Relaxed structures: F-43m GaAs(110) on Immm CsS(011)

4 cells of GaAs(110) on 3 of CsS(011), with [1-11] along [31-1]; the film is strained by +1.9% and −3.7% in the plane and +0.0% along its normal. The learned potential PET-MAD placed the film on the substrate, for up to three pairs of terminations. DFT then relaxed up to 6 Å on each side of the interface, with the rest of the substrate held and the rest of the film rigid, and the same atoms of each slab alone.

The interface (48 As, 24 Cs, 48 Ga and 24 S atoms), relaxed in r2SCAN+rVV10:
144
Lattice="-7.6976 -5.7597 0 7.6976 -5.7597 0 0 0 57.6" pbc="T T F"
Cs -0.004 -8.969 6.74
Cs -2.57 -3.21 6.74
Cs 2.562 -3.21 6.74
S -5.139 -5.458 7.243
S -0.007 -5.458 7.243
S 5.125 -5.458 7.243
S -5.139 -4.126 8.889
S -0.007 -4.126 8.889
S 5.125 -4.126 8.889
Cs -2.573 -6.41 9.391
Cs 2.559 -6.41 9.391
Cs -0.007 -0.65 9.391
Cs -5.132 -4.29 12.386
Cs 0 -4.29 12.386
Cs 5.132 -4.29 12.386
S -2.566 -6.574 12.906
S 2.566 -6.574 12.906
S 0 -0.815 12.906
S 0 -10.994 14.53
S -2.566 -5.234 14.53
S 2.566 -5.234 14.53
Cs -5.132 -7.518 15.05
Cs 0 -7.518 15.05
Cs 5.132 -7.518 15.05
Cs 0 -11.144 18.041
Cs -2.566 -5.384 18.041
Cs 2.566 -5.384 18.041
S -5.132 -7.668 18.561
S 0 -7.668 18.561
S 5.132 -7.668 18.561
S -5.132 -6.328 20.185
S 0 -6.328 20.185
S 5.132 -6.328 20.185
Cs -2.566 -8.613 20.705
Cs 2.566 -8.613 20.705
Cs 0 -2.853 20.705
Cs -0.029 -6.538 23.719
Cs 5.181 -6.541 23.721
Cs -5.123 -6.542 23.87
S 2.577 -8.797 23.986
S -2.592 -8.858 24.306
S 0.045 -3.097 24.31
S 2.575 -7.497 25.657
S -2.442 -7.638 26.028
S -0.102 -1.88 26.034
Cs 0.196 -9.74 26.272
Cs -2.744 -3.975 26.284
Cs 2.577 -4.013 26.255
As -5.113 -6.172 28.349
As -1.12 -6.157 28.48
As 6.292 -6.155 28.486
Ga -3.109 -7.516 28.627
As 2.588 -6.337 28.643
Ga 0.581 -1.757 28.628
Ga 0.653 -7.49 29.268
Ga 4.522 -7.491 29.273
Ga -5.112 -5.078 30.536
As 0.658 -3.4 30.523
As 4.517 -3.399 30.523
Ga -1.19 -4.967 30.614
Ga 6.365 -4.964 30.617
Ga 2.588 -4.875 30.599
As 0.66 -9.355 30.725
As -3.182 -3.598 30.726
Ga -3.181 -7.826 32.597
As -5.111 -6.366 32.622
As -1.246 -6.355 32.632
As 6.421 -6.355 32.632
As 2.588 -6.309 32.616
Ga 0.658 -2.067 32.596
Ga 0.682 -7.814 32.662
Ga 4.494 -7.815 32.662
As 0.663 -9.237 34.623
Ga -5.11 -4.945 34.623
Ga -1.262 -4.945 34.623
Ga 2.587 -4.945 34.623
Ga 6.436 -4.945 34.623
As -3.186 -3.478 34.623
As 0.663 -3.478 34.623
As 4.512 -3.478 34.623
Ga -3.186 -7.825 36.621
Ga 0.663 -7.825 36.621
Ga 4.512 -7.825 36.621
As -5.11 -6.357 36.621
As -1.261 -6.357 36.621
As 2.588 -6.357 36.621
As 6.436 -6.357 36.621
Ga 0.663 -2.066 36.621
As 0.663 -9.237 38.619
Ga -5.11 -4.945 38.619
Ga -1.262 -4.945 38.619
Ga 2.587 -4.945 38.619
Ga 6.436 -4.945 38.619
As -3.186 -3.478 38.619
As 0.663 -3.478 38.619
As 4.512 -3.478 38.619
Ga -3.186 -7.825 40.616
Ga 0.663 -7.825 40.616
Ga 4.512 -7.825 40.616
As -5.11 -6.357 40.617
As -1.261 -6.357 40.617
As 2.588 -6.357 40.617
As 6.436 -6.357 40.617
Ga 0.663 -2.066 40.616
As 0.663 -9.237 42.614
Ga -5.11 -4.945 42.614
Ga -1.262 -4.945 42.614
Ga 2.587 -4.945 42.614
Ga 6.436 -4.945 42.614
As -3.186 -3.478 42.614
As 0.663 -3.478 42.614
As 4.512 -3.478 42.614
Ga -3.186 -7.825 44.612
Ga 0.663 -7.825 44.612
Ga 4.512 -7.825 44.612
As -5.11 -6.357 44.612
As -1.261 -6.357 44.612
As 2.588 -6.357 44.612
As 6.436 -6.357 44.612
Ga 0.663 -2.066 44.612
As 0.665 -9.21 46.627
Ga -5.108 -4.929 46.59
Ga -1.259 -4.929 46.59
Ga 2.59 -4.929 46.59
Ga 6.439 -4.929 46.59
As -3.183 -3.45 46.627
As 0.665 -3.45 46.627
As 4.514 -3.45 46.627
As -5.105 -6.369 48.583
As -1.256 -6.369 48.583
As 2.593 -6.369 48.583
As 6.442 -6.369 48.583
Ga -3.179 -7.842 48.698
Ga 0.669 -7.842 48.698
Ga 4.518 -7.842 48.698
Ga 0.669 -2.083 48.698
Ga -1.262 -10.298 50.152
Ga -5.111 -4.538 50.152
Ga -1.262 -4.538 50.152
Ga 2.587 -4.538 50.152
As -3.186 -9.064 50.847
As 0.663 -9.064 50.847
As -3.186 -3.304 50.847
As 0.663 -3.305 50.847

The strained slab of F-43m GaAs(110) alone (48 As and 48 Ga atoms), relaxed in r2SCAN+rVV10:
96
Lattice="-7.6976 -5.7597 0 7.6976 -5.7597 0 0 0 35.84" pbc="T T F"
As -5.112 -6.177 6.691
As -1.262 -6.177 6.691
As 2.587 -6.177 6.692
As 6.435 -6.178 6.692
Ga -3.187 -7.41 7.384
Ga 0.662 -7.411 7.385
Ga 4.51 -7.411 7.384
Ga 0.661 -1.651 7.384
Ga -5.105 -4.958 8.839
Ga -1.256 -4.957 8.84
Ga 2.594 -4.957 8.84
Ga 6.441 -4.957 8.84
As 0.668 -9.243 8.953
As -3.181 -3.483 8.952
As 0.668 -3.483 8.952
As 4.516 -3.482 8.952
Ga -3.185 -7.807 10.947
Ga 0.666 -7.807 10.947
Ga 4.513 -7.807 10.947
As -5.109 -6.327 10.91
As -1.26 -6.328 10.91
As 2.589 -6.328 10.91
As 6.437 -6.328 10.91
Ga 0.664 -2.047 10.947
As 0.663 -9.233 12.925
Ga -5.111 -4.941 12.925
Ga -1.262 -4.941 12.925
Ga 2.587 -4.941 12.925
Ga 6.436 -4.941 12.925
As -3.186 -3.473 12.925
As 0.663 -3.473 12.925
As 4.511 -3.473 12.925
Ga -3.187 -7.821 14.923
Ga 0.662 -7.821 14.923
Ga 4.511 -7.821 14.923
As -5.111 -6.353 14.923
As -1.262 -6.353 14.923
As 2.587 -6.353 14.923
As 6.436 -6.353 14.923
Ga 0.662 -2.061 14.923
As 0.663 -9.233 16.921
Ga -5.111 -4.941 16.921
Ga -1.262 -4.941 16.921
Ga 2.587 -4.941 16.921
Ga 6.436 -4.941 16.921
As -3.186 -3.473 16.921
As 0.663 -3.473 16.921
As 4.511 -3.473 16.921
Ga -3.187 -7.821 18.919
Ga 0.662 -7.821 18.919
Ga 4.511 -7.821 18.919
As -5.111 -6.353 18.919
As -1.262 -6.353 18.919
As 2.587 -6.353 18.919
As 6.436 -6.353 18.919
Ga 0.662 -2.061 18.919
As 0.663 -9.233 20.917
Ga -5.111 -4.941 20.917
Ga -1.262 -4.941 20.917
Ga 2.587 -4.941 20.917
Ga 6.436 -4.941 20.917
As -3.186 -3.473 20.917
As 0.663 -3.473 20.917
As 4.511 -3.473 20.917
Ga -3.187 -7.821 22.915
Ga 0.662 -7.821 22.915
Ga 4.511 -7.821 22.915
As -5.111 -6.353 22.915
As -1.262 -6.353 22.915
As 2.587 -6.353 22.915
As 6.436 -6.353 22.915
Ga 0.662 -2.061 22.915
As 0.665 -9.206 24.929
Ga -5.108 -4.924 24.893
Ga -1.259 -4.924 24.893
Ga 2.59 -4.924 24.893
Ga 6.438 -4.924 24.893
As -3.184 -3.446 24.929
As 0.665 -3.446 24.929
As 4.514 -3.446 24.929
As -5.106 -6.364 26.886
As -1.257 -6.364 26.886
As 2.592 -6.364 26.886
As 6.441 -6.364 26.886
Ga -3.18 -7.838 27
Ga 0.669 -7.838 27
Ga 4.518 -7.838 27
Ga 0.669 -2.078 27
Ga -1.263 -10.293 28.455
Ga -5.112 -4.534 28.455
Ga -1.263 -4.534 28.455
Ga 2.586 -4.534 28.455
As -3.186 -9.06 29.149
As 0.662 -9.06 29.149
As -3.187 -3.3 29.149
As 0.662 -3.3 29.149
